Relaxed crystal structures

Al31SbN32 (P-43m), relaxed in r2SCAN:
{"group": "P-43m", "cell": {"a": 8.802}, "sites": [["Al", "1a", 0, 0, 0], ["Al", "3c", 0, 0.5, 0.5], ["Al", "3d", 0.5, 0, 0], ["Al", "12i", 0.2443, 0.2443, 0.4992], ["Al", "12i", 0.2489, 0.2489, 1], ["Sb", "1b", 0.5, 0.5, 0.5], ["N", "4e", 0.3548, 0.3548, 0.3548], ["N", "4e", 0.8753, 0.8753, 0.8753], ["N", "12i", 0.1217, 0.1217, 0.3739], ["N", "12i", 0.3746, 0.3746, 0.8752]]}

Al32AsN31 (P-43m), relaxed in r2SCAN:
{"group": "P-43m", "cell": {"a": 8.819}, "sites": [["Al", "4e", 0.1462, 0.1462, 0.1462], ["Al", "4e", 0.6246, 0.6246, 0.6246], ["Al", "12i", 0.1252, 0.1252, 0.6244], ["Al", "12i", 0.379, 0.379, 0.1261], ["As", "1a", 0, 0, 0], ["N", "1b", 0.5, 0.5, 0.5], ["N", "3c", 0, 0.5, 0.5], ["N", "3d", 0.5, 0, 0], ["N", "12i", 0.2511, 0.2511, 0.5004], ["N", "12i", 0.2575, 0.2575, 0.0006]]}

TlAl31N32 (P-43m), relaxed in r2SCAN:
{"group": "P-43m", "cell": {"a": 8.788}, "sites": [["Tl", "1a", 0, 0, 0], ["Al", "1b", 0.5, 0.5, 0.5], ["Al", "3c", 0, 0.5, 0.5], ["Al", "3d", 0.5, 0, 0], ["Al", "12i", 0.2508, 0.2508, 0.5001], ["Al", "12i", 0.2545, 0.2545, 0.0004], ["N", "4e", 0.1424, 0.1424, 0.1424], ["N", "4e", 0.6248, 0.6248, 0.6248], ["N", "12i", 0.1253, 0.1253, 0.6248], ["N", "12i", 0.3775, 0.3775, 0.1259]]}

PbAl30SiN32 (P-43m), no spin, relaxed in r2SCAN:
{"group": "P-43m", "cell": {"a": 8.802}, "sites": [["Si", "1a", 0, 0, 0], ["Al", "3c", 0, 0.5, 0.5], ["Al", "3d", 0.5, 0, 0], ["Al", "12i", 0.2445, 0.2445, 0.4977], ["Al", "12i", 0.2491, 0.2491, 1.0025], ["Pb", "1b", 0.5, 0.5, 0.5], ["N", "4e", 0.3475, 0.3475, 0.3475], ["N", "4e", 0.8829, 0.8829, 0.8829], ["N", "12i", 0.1202, 0.1202, 0.3736], ["N", "12i", 0.3732, 0.3732, 0.8758]]}

MgAl30N32Po (P-43m), no spin, relaxed in r2SCAN:
{"group": "P-43m", "cell": {"a": 8.827}, "sites": [["Mg", "1a", 0, 0, 0], ["Al", "3c", 0, 0.5, 0.5], ["Al", "3d", 0.5, 0, 0], ["Al", "12i", 0.2425, 0.2425, 0.5004], ["Al", "12i", 0.2491, 0.2491, 0.9979], ["Po", "1b", 0.5, 0.5, 0.5], ["N", "4e", 0.3556, 0.3556, 0.3556], ["N", "4e", 0.8664, 0.8664, 0.8664], ["N", "12i", 0.1221, 0.1221, 0.374], ["N", "12i", 0.3764, 0.3764, 0.8743]]}

GaAl31N32 (P-43m), relaxed in r2SCAN:
{"group": "P-43m", "cell": {"a": 8.748}, "sites": [["Ga", "1a", 0, 0, 0], ["Al", "1b", 0.5, 0.5, 0.5], ["Al", "3c", 0, 0.5, 0.5], ["Al", "3d", 0.5, 0, 0], ["Al", "12i", 0.2501, 0.2501, 0.5], ["Al", "12i", 0.2508, 0.2508, 0.0001], ["N", "4e", 0.375, 0.375, 0.375], ["N", "4e", 0.8716, 0.8716, 0.8716], ["N", "12i", 0.1251, 0.1251, 0.375], ["N", "12i", 0.3754, 0.3754, 0.8748]]}

Al32PN31 (P-43m), relaxed in r2SCAN:
{"group": "P-43m", "cell": {"a": 8.808}, "sites": [["Al", "4e", 0.1434, 0.1434, 0.1434], ["Al", "4e", 0.6247, 0.6247, 0.6247], ["Al", "12i", 0.1252, 0.1252, 0.6245], ["Al", "12i", 0.3785, 0.3785, 0.126], ["P", "1a", 0, 0, 0], ["N", "1b", 0.5, 0.5, 0.5], ["N", "3c", 0, 0.5, 0.5], ["N", "3d", 0.5, 0, 0], ["N", "12i", 0.2509, 0.2509, 0.5003], ["N", "12i", 0.2566, 0.2566, 0.0004]]}

Al31BN32 (P-43m), relaxed in r2SCAN:
{"group": "P-43m", "cell": {"a": 8.696}, "sites": [["Al", "1a", 0, 0, 0], ["Al", "3c", 0, 0.5, 0.5], ["Al", "3d", 0.5, 0, 0], ["Al", "12i", 0.2508, 0.2508, 0.0003], ["Al", "12i", 0.2545, 0.2545, 0.5012], ["B", "1b", 0.5, 0.5, 0.5], ["N", "4e", 0.3888, 0.3888, 0.3888], ["N", "4e", 0.8747, 0.8747, 0.8747], ["N", "12i", 0.1274, 0.1274, 0.376], ["N", "12i", 0.3753, 0.3753, 0.8748]]}

BiAl31N32 (P-43m), relaxed in r2SCAN:
{"group": "P-43m", "cell": {"a": 8.812}, "sites": [["Bi", "1a", 0, 0, 0], ["Al", "1b", 0.5, 0.5, 0.5], ["Al", "3c", 0, 0.5, 0.5], ["Al", "3d", 0.5, 0, 0], ["Al", "12i", 0.2512, 0.2512, 0.5002], ["Al", "12i", 0.2566, 0.2566, 0.0015], ["N", "4e", 0.1482, 0.1482, 0.1482], ["N", "4e", 0.6246, 0.6246, 0.6246], ["N", "12i", 0.1253, 0.1253, 0.625], ["N", "12i", 0.3789, 0.3789, 0.1264]]}

InAl31N32 (P-43m), relaxed in r2SCAN:
{"group": "P-43m", "cell": {"a": 8.778}, "sites": [["In", "1a", 0, 0, 0], ["Al", "1b", 0.5, 0.5, 0.5], ["Al", "3c", 0, 0.5, 0.5], ["Al", "3d", 0.5, 0, 0], ["Al", "12i", 0.2507, 0.2507, 0.5001], ["Al", "12i", 0.2537, 0.2537, 0.0006], ["N", "4e", 0.1382, 0.1382, 0.1382], ["N", "4e", 0.6248, 0.6248, 0.6248], ["N", "12i", 0.1252, 0.1252, 0.6249], ["N", "12i", 0.3771, 0.3771, 0.1258]]}
